Relaxed surfaces of UOSe (P4/nmm)

Miller indices refer to the conventional cell with roughly a = 3.9 Å, c = 7.0 Å. A slab's termination, or an adsorbate's site, needn't be the most stable one. Unless it was free, the lattice is the bulk crystal's, which may come from another functional.

A (111) slab (10 O, 10 Se and 10 U atoms, net moment 20 μB), relaxed in r2SCAN:
30
Lattice="5.5667 0 0 2.7834 7.5158 0 0 0 27.3965" pbc="T T F"
Se 2.783 1.851 7.94
U 5.567 0.706 8.116
O 4.063 6.599 8.616
O 7.071 6.599 8.616
Se 5.567 3.681 8.89
U 2.783 4.739 9.398
U 5.567 7.064 10.217
Se 5.567 0.847 10.891
O 4.144 5.438 11.098
O 6.989 5.438 11.098
Se 2.783 2.557 11.452
U 5.567 3.699 11.922
U 2.783 6.155 12.932
Se 5.567 7.271 13.313
O 4.17 4.424 13.698
O 6.963 4.424 13.698
Se 5.567 1.576 14.083
U 2.783 2.692 14.465
U 5.567 5.148 15.475
Se 2.783 6.29 15.945
O 1.422 3.409 16.298
O 4.144 3.409 16.298
Se 2.783 0.485 16.505
U 5.567 1.783 17.179
U 2.783 4.108 17.999
Se 5.567 5.166 18.506
O 1.504 2.248 18.78
O 4.063 2.248 18.78
U 2.783 0.626 19.281
Se 2.783 6.996 19.457
